Relaxed crystal structures

Cu4HfTe4 (I-42m), relaxed in HSEsol:
{"group": "I-42m", "cell": {"a": 5.983, "c": 12.191}, "sites": [["Cu", "4c", 0, 0.5, 0], ["Cu", "4e", 0, 0, 0.2356], ["Hf", "2a", 0, 0, 0], ["Te", "8i", 0.2385, 0.2385, 0.3728]]}
